Relaxed surfaces of Ti3PdO (Cmcm)

Miller indices refer to the conventional cell with roughly a = 3.2 Å, b = 10.3 Å, c = 8.1 Å. A slab's termination, or an adsorbate's site, needn't be the most stable one. Unless it was free, the lattice is the bulk crystal's, which may come from another functional.

A (132) slab (12 O, 12 Pd and 36 Ti atoms), relaxed in r2SCAN:
60
Lattice="7.045 0 0 -3.0101 9.5334 0 0 0 26.3354" pbc="T T F"
Pd 0.187 3.651 7.466
Ti 3.847 0.542 7.819
Ti 4.713 3.711 7.846
O 4.111 5.69 8.018
O 2 0.864 8.224
Ti 2.123 5.121 8.246
Ti -0.913 6.117 8.335
Pd 1.106 7.649 8.443
Ti 0.001 1.111 8.583
Ti 3.651 7.489 8.905
Ti 2.327 2.521 9.335
Ti -0.978 8.947 9.672
Pd 4.904 2.208 9.754
Ti -0.095 3.92 10.078
Ti 4.011 4.93 10.136
O 4.039 9.202 10.091
O 1.972 4.423 10.164
Ti 1.976 9.321 10.486
Ti 1.598 6.397 10.824
Pd -1.093 6.529 10.787
Ti 0.323 1.33 11.372
Pd 3.003 1.2 11.65
Ti 3.978 7.877 11.711
O -0.019 3.303 12.108
Ti 1.998 3.792 12.114
O 1.968 8.049 12.145
Ti 5.011 2.839 12.238
Ti -0.021 8.296 12.616
Pd 4.009 5.403 12.713
Ti -0.334 5.244 12.924
Ti 5.329 0.215 13.411
Pd 0.986 0.056 13.623
Ti 2.006 6.697 13.719
Ti -0.016 2.621 14.097
Ti 2.998 1.667 14.221
O 5.014 2.157 14.227
O 0.017 6.944 14.191
Ti -1.993 7.116 14.624
Pd 1.992 4.26 14.685
Ti 4.672 4.129 14.963
Pd 3.078 8.464 15.549
Ti 0.387 8.596 15.511
Ti 0.009 5.672 15.849
Ti 0.985 0.529 16.2
O 3.023 1.037 16.172
O 4.991 5.791 16.245
Ti 5.09 1.539 16.257
Pd 0.091 3.252 16.581
Ti 2.963 6.046 16.664
Ti 2.668 2.939 17
Ti -1.666 7.504 17.43
Ti 4.995 4.349 17.752
Pd 0.879 7.344 17.893
Ti 2.898 8.876 18
Ti 2.872 0.339 18.089
O 2.995 4.596 18.111
O -2.125 9.303 18.317
Ti 0.282 1.749 18.489
Ti 1.149 4.918 18.517
Pd 4.808 1.809 18.869

A (112) slab (20 O, 20 Pd and 60 Ti atoms), relaxed in r2SCAN:
100
Lattice="10.3521 0 0 -1.8306 10.9259 0 0 0 26.752" pbc="T T F"
O 6.781 6.664 7.513
O 1.548 6.254 7.68
Pd 4.175 3.596 8.01
Pd 3.271 9.309 7.963
Ti 6.393 2.334 8.126
Ti 5.461 7.885 8.101
Ti 8.378 7.121 8.494
Ti 0.998 7.912 8.54
Ti 9.284 1.628 8.607
Ti 1.886 2.394 8.586
Ti 0.227 5.197 8.66
Ti 3.18 6.059 8.665
Ti -0.682 10.602 8.738
Ti 4.032 0.616 8.832
Ti 6.185 5.359 8.932
Pd 8.312 3.978 9.038
Pd 7.405 9.517 9.112
Ti 5.232 10.775 9.165
O 4.87 6.829 9.714
O 0.622 1.344 9.812
O 5.781 1.378 9.774
O -0.265 6.828 9.774
Ti 3.591 8.386 10.336
Ti 4.519 2.955 10.408
Pd 2.247 4.282 10.357
Pd 1.332 9.734 10.433
Ti 6.532 7.598 10.844
Ti 7.467 2.135 10.857
Ti -0.017 3.033 10.887
Ti -0.913 8.48 10.854
Ti 8.799 5.774 11.008
Ti 9.703 0.308 11.084
Ti 2.278 1.233 11.086
Ti 1.378 6.678 11.105
Ti 5.196 0.464 11.539
Pd 6.562 4.564 11.464
Ti 4.302 5.895 11.466
Pd 5.603 10.023 11.603
O 3.943 1.997 12.18
O 9.121 1.973 12.202
O 3.05 7.425 12.151
O 8.216 7.403 12.158
Ti 2.695 3.512 12.842
Pd 0.443 4.816 12.764
Ti 1.797 8.944 12.841
Pd -0.463 10.281 12.755
Ti 4.705 8.151 13.241
Ti 5.633 2.745 13.25
Ti 8.545 3.637 13.333
Ti 7.643 9.041 13.297
Ti 6.951 6.311 13.419
Ti 7.854 0.906 13.455
Ti 0.439 1.796 13.511
Ti -0.488 7.202 13.502
Ti 3.347 1.003 13.911
Ti 2.449 6.435 13.91
Pd 4.701 5.131 13.988
Pd 3.776 10.592 13.997
O 6.375 7.974 14.55
O 2.095 2.522 14.601
O 7.28 2.545 14.594
O 1.201 7.95 14.572
Pd 8.062 10.85 15.149
Ti -0.052 9.484 15.213
Ti 0.842 4.052 15.286
Pd 8.934 5.384 15.288
Ti 3.767 3.269 15.647
Ti 6.697 4.173 15.744
Ti 2.866 8.714 15.666
Ti 5.793 9.639 15.668
Ti 6.058 1.467 15.898
Ti 8.965 2.349 15.908
Ti 5.162 6.914 15.865
Ti 8.029 7.812 15.895
Pd 3.813 0.213 16.319
Ti 0.625 6.992 16.344
Ti 1.553 1.561 16.416
Pd 2.897 5.665 16.395
O 4.522 8.604 16.94
O 0.274 3.118 17.038
O 5.409 3.119 16.978
O -0.637 8.569 16.978
Pd 8.091 0.43 17.64
Ti 8.434 10.098 17.587
Pd 7.184 5.969 17.714
Ti 9.311 4.588 17.82
Ti 1.113 9.332 17.92
Ti 3.996 10.271 18.014
Ti 1.965 3.889 18.087
Ti 4.917 4.75 18.092
Ti 6.212 8.319 18.145
Ti 4.146 2.035 18.212
Ti 3.258 7.554 18.166
Ti 7.118 2.826 18.258
Ti -1.249 7.613 18.626
Ti -0.317 2.062 18.651
Pd 0.97 6.351 18.742
Pd 1.873 0.638 18.789
O 3.597 3.693 19.072
O 8.716 3.283 19.239
